Relaxed point defects in AlY2Si2 (Immm)

Each is one defect in a periodic cell, named by the atoms that it adds and removes. Nearby atoms may have rearranged, and its site needn't be the most stable one. Unless it was free, the lattice is the bulk crystal's, which may come from another functional.

One Y vacancy (Al12Si24Y23), relaxed in r2SCAN:
59
Lattice="-8.7547 5.7064 0 -17.5094 0 0 0 0 12.2263" pbc="T T T"
Al -0.009 0.003 0
Si -13.129 1.219 0
Si -4.361 1.195 0
Y -19.27 2.853 0
Y -10.566 2.853 0
Y -6.902 2.853 0
Si -21.871 4.512 0
Si -13.129 4.488 0
Al -17.519 5.703 0
Y -11.287 0.009 2.032
Y -14.982 0.05 2.003
Si -8.739 1.656 2.03
Al -13.072 2.853 2.022
Al -4.384 2.853 2.026
Si -8.739 4.05 2.03
Y -14.982 5.656 2.003
Y -11.287 5.698 2.032
Si -17.507 1.643 2.071
Si -17.507 4.063 2.071
Al -17.512 0.01 4.074
Si -13.144 1.219 4.063
Si -4.386 1.191 4.062
Y -19.37 2.853 4.078
Y -15.68 2.853 4.103
Y -10.588 2.853 4.084
Y -6.91 2.853 4.07
Si -21.895 4.516 4.062
Si -13.144 4.488 4.063
Al -17.512 5.696 4.074
Y -11.305 0.004 6.113
Y -6.221 0.003 6.113
Si -17.525 1.646 6.113
Si -8.755 1.647 6.113
Al -13.128 2.853 6.113
Al -4.387 2.853 6.113
Si -17.525 4.061 6.113
Si -8.755 4.059 6.113
Y -23.73 5.704 6.113
Y -11.305 5.703 6.113
Y -19.37 2.853 8.148
Y -15.68 2.853 8.123
Y -10.588 2.853 8.142
Al -17.512 0.01 8.152
Si -13.144 1.219 8.164
Si -4.386 1.191 8.164
Y -6.91 2.853 8.156
Si -21.895 4.516 8.164
Si -13.144 4.488 8.164
Al -17.512 5.696 8.152
Y -11.287 0.009 10.194
Y -14.982 0.05 10.223
Si -17.507 1.643 10.155
Si -8.739 1.656 10.196
Al -13.072 2.853 10.205
Al -4.384 2.853 10.2
Si -17.507 4.063 10.155
Si -8.739 4.05 10.196
Y -14.982 5.656 10.223
Y -11.287 5.698 10.194

One Al vacancy (Al11Si24Y24), relaxed in r2SCAN:
59
Lattice="-8.7547 5.7064 0 -17.5094 0 0 0 0 12.2263" pbc="T T T"
Al -8.755 0 0
Si -13.179 1.203 0
Si -4.331 1.203 0
Y -10.589 2.793 0
Y -6.92 2.793 0
Y -19.344 2.913 0
Y -15.675 2.913 0
Si -21.933 4.503 0
Si -13.085 4.503 0
Y -11.307 0 2.043
Y -6.202 0 2.043
Si -17.509 1.658 1.989
Al -13.132 2.853 2.039
Al -4.377 2.853 2.039
Si -8.755 4.049 1.989
Y -14.997 0 2.055
Y -2.512 0 2.055
Si -8.755 1.649 2.058
Si -17.509 4.057 2.058
Al -8.755 0 4.075
Al 0 0 4.066
Si -13.139 1.204 4.074
Si -4.37 1.204 4.074
Y -19.345 2.851 4.072
Y -15.673 2.851 4.072
Y -10.591 2.856 4.072
Y -6.919 2.856 4.072
Si -21.894 4.503 4.074
Si -13.125 4.503 4.074
Y -14.976 0 6.113
Y -11.297 0 6.113
Y -6.213 0 6.113
Y -2.533 0 6.113
Si -17.509 1.647 6.113
Si -8.755 1.654 6.113
Al -13.132 2.853 6.113
Al -4.377 2.853 6.113
Si -17.509 4.053 6.113
Si -8.755 4.059 6.113
Al -8.755 0 8.152
Al 0 0 8.16
Si -13.139 1.204 8.152
Si -4.37 1.204 8.152
Y -19.345 2.851 8.154
Y -15.673 2.851 8.154
Y -10.591 2.856 8.154
Y -6.919 2.856 8.154
Si -21.894 4.503 8.152
Si -13.125 4.503 8.152
Y -14.997 0 10.171
Y -11.307 0 10.183
Y -6.202 0 10.183
Y -2.512 0 10.171
Si -8.755 1.649 10.169
Si -17.509 1.658 10.237
Al -13.132 2.853 10.188
Al -4.377 2.853 10.188
Si -8.755 4.049 10.237
Si -17.509 4.057 10.169

One Si vacancy (Al12Si23Y24), relaxed in r2SCAN:
59
Lattice="-8.7547 5.7064 0 -17.5094 0 0 0 0 12.2263" pbc="T T T"
Si -13.133 1.202 0.006
Si -4.377 1.202 0.006
Y -10.599 2.835 0.004
Y -6.911 2.835 0.004
Si -21.893 4.498 0.005
Si -13.125 4.498 0.005
Al -17.509 5.694 0.019
Si -8.755 1.646 2.038
Al -13.151 2.838 2.038
Al -4.359 2.838 2.038
Si -17.509 4.014 2.038
Si -8.755 4.052 2.038
Y -23.738 5.694 2.038
Y -20.051 5.688 2.038
Y -14.967 5.688 2.038
Y -11.281 5.694 2.038
Si -13.133 1.202 4.07
Si -4.377 1.202 4.07
Y -10.599 2.835 4.072
Y -6.911 2.835 4.072
Y -19.34 2.866 4.101
Y -15.678 2.866 4.101
Si -21.893 4.498 4.071
Si -13.125 4.498 4.071
Al -17.509 5.694 4.057
Al -8.755 5.66 4.082
Y -14.978 0.007 6.103
Y -11.295 0.003 6.117
Y -6.214 0.003 6.117
Y -2.532 0.007 6.103
Si -17.509 1.669 6.118
Si -8.755 1.657 6.106
Al -21.884 2.854 6.113
Al -13.135 2.854 6.113
Si -17.509 4.073 6.115
Si -8.755 4.075 6.107
Al -17.509 0.005 8.151
Al -8.755 0.026 8.151
Si -13.132 1.203 8.151
Si -4.377 1.203 8.151
Y -19.354 2.858 8.151
Y -15.665 2.858 8.151
Y -10.596 2.859 8.151
Y -6.913 2.859 8.151
Si -21.892 4.509 8.151
Si -13.127 4.509 8.151
Y -14.978 0.007 10.198
Y -11.295 0.003 10.185
Y -6.214 0.003 10.185
Y -2.532 0.007 10.198
Si -17.509 1.669 10.184
Si -8.755 1.657 10.196
Al -21.884 2.854 10.189
Al -13.135 2.854 10.189
Si -17.509 4.073 10.186
Si -8.755 4.075 10.194
Y -19.34 2.866 12.201
Y -15.678 2.866 12.201
Al -8.755 5.66 12.22
